Relaxed structures from a DFT study of the aqueous cleavage of the Si-Ge bond of Si(GeH3)2(OH)-GeH3 (a cluster model of SiGe) by HF2⁻; 3 further explicit waters

They can include metastable forms and fragments. Learned potentials proposed many of the starting structures.

The reactants' complex (2 F, 3 Ge, 17 H, 4 O and 1 Si atoms, charge -1, singlet), relaxed in B3LYP-D4 in a continuum of water:
27
pbc="F F F"
O 0.648 0.63 0.686
Si 0.084 -0.845 1.227
Ge -1.218 -0.384 3.178
Ge -1.304 -1.925 -0.407
Ge 1.904 -2.309 1.771
F 2.172 0.757 -1.406
F 0.88 0.174 -3.224
O -1.032 2.584 -0.414
O -1.617 1.152 -2.74
O 1.506 3.447 -1.381
H 1.263 0.645 -0.1
H -0.363 0.27 4.285
H -2.388 0.57 2.851
H -1.81 -1.694 3.738
H -1.812 -3.272 0.152
H -2.541 -1.07 -0.764
H -0.537 -2.216 -1.715
H 1.366 -3.658 2.295
H 2.781 -2.597 0.532
H 2.812 -1.7 2.862
H 1.487 0.43 -2.39
H -0.528 1.907 0.087
H -1.304 2.107 -1.232
H -2.164 0.399 -2.467
H -0.739 0.76 -2.943
H 1.865 2.536 -1.422
H 0.59 3.301 -1.059

The products' complex (2 F, 3 Ge, 17 H, 4 O and 1 Si atoms, charge -1, singlet), relaxed in B3LYP-D4 in a continuum of water:
27
pbc="F F F"
O 0.003 -1.277 -0.131
Si -0.101 -1.068 1.481
Ge -1.041 1.033 2.16
Ge 2.035 -1.545 2.455
Ge 2.615 0.779 -1.116
F -1.136 -2.204 2.075
F -1.685 -0.227 -1.674
O -3.801 -0.832 -0.204
O -1.013 2.323 -1.376
O -0.587 -0.67 -4.04
H -1.009 -0.508 -3.159
H -0.142 2.205 1.721
H -2.455 1.259 1.587
H -1.141 1.06 3.701
H 2.924 -0.287 2.438
H 2.761 -2.667 1.684
H 1.863 -1.992 3.922
H 1.765 1.453 -0.028
H 3.784 1.71 -1.495
H 1.755 0.517 -2.363
H -0.676 -0.859 -0.754
H -3.025 -0.597 -0.772
H -3.652 -0.336 0.614
H -1.27 1.374 -1.482
H -0.282 2.302 -0.74
H 3.179 -0.549 -0.586
H 0.334 -0.397 -3.916

An intermediate (2 F, 3 Ge, 17 H, 4 O and 1 Si atoms, charge -1, singlet), relaxed in B3LYP-D4 in a continuum of water:
27
pbc="F F F"
O -0.426 0.236 0.44
Si 1.445 0.365 0.38
Ge 1.717 -0.718 2.505
Ge 1.297 2.752 0.212
Ge 1.628 -0.941 -1.625
F 3.252 0.56 0.328
F -1.595 1.346 2.209
O -1.448 -2.31 0.266
O -1.729 0.982 -1.819
O -2.806 -1.539 -1.998
H -0.762 -0.695 0.442
H 0.422 -1.355 3.07
H 2.776 -1.849 2.446
H 2.226 0.266 3.591
H 2.049 3.262 -1.044
H 1.981 3.449 1.415
H -0.139 3.326 0.128
H 2.553 -2.168 -1.414
H 2.289 -0.12 -2.763
H 0.298 -1.488 -2.197
H -1.082 0.865 1.442
H -2.008 -2.12 -0.527
H -2.075 -2.498 0.981
H -2.35 1.69 -1.597
H -1.238 0.795 -0.976
H -3.77 -1.499 -1.905
H -2.505 -0.595 -1.99

An intermediate (2 F, 3 Ge, 17 H, 4 O and 1 Si atoms, charge -1, singlet), relaxed in B3LYP-D4 in a continuum of water:
27
pbc="F F F"
O 0.02 -1.705 0.48
Si -0.392 -0.984 1.898
Ge 1.567 -0.017 2.885
Ge -2.359 0.378 1.663
Ge 0.757 2.239 -0.698
F -0.837 -2.196 2.923
F -0.496 1.69 -3.392
O 0.104 -0.966 -3.271
O -1.717 -1.862 -1.478
O 2.091 -1.105 -1.28
H 1.44 -1.306 -0.57
H 2.013 -0.862 4.099
H 2.725 0.03 1.871
H 1.279 1.414 3.376
H -3.574 -0.33 2.304
H -2.68 0.631 0.176
H -2.172 1.738 2.363
H 2.267 1.783 -0.567
H 0.874 3.681 -0.07
H 0.172 1.465 0.546
H -0.681 -1.802 -0.24
H -0.103 -0.011 -3.382
H 0.865 -0.984 -2.644
H -2.361 -1.151 -1.326
H -1.122 -1.523 -2.202
H -0.048 1.947 -2.37
H 2.369 -0.192 -1.095

An intermediate (2 F, 3 Ge, 17 H, 4 O and 1 Si atoms, charge -1, singlet), relaxed in B3LYP-D4 in a continuum of water:
27
pbc="F F F"
O -0.194 -1.357 0.247
Si -1.403 -0.302 0.458
Ge -3.505 -1.252 -0.202
Ge -0.929 1.773 -0.656
Ge 1.927 1.928 2.549
F -1.548 0.035 2.063
F -0.376 -3.721 0.639
O 2.619 0.223 -1.793
O 0.571 -1.447 -2.435
O 2.184 -0.625 0.627
H -0.308 -2.711 0.477
H -3.453 -1.656 -1.691
H -3.844 -2.514 0.622
H -4.66 -0.242 -0.028
H -1.248 1.617 -2.16
H 0.55 2.19 -0.529
H -1.807 2.92 -0.112
H 2.556 3.312 2.065
H 0.45 2.49 2.754
H 2.375 2.074 4.073
H 1.192 -0.949 0.506
H 2.306 1.141 -1.839
H 1.878 -0.317 -2.174
H -0.156 -1.078 -2.96
H 0.228 -1.474 -1.51
H 2.443 -0.247 -0.285
H 2.15 0.189 1.293
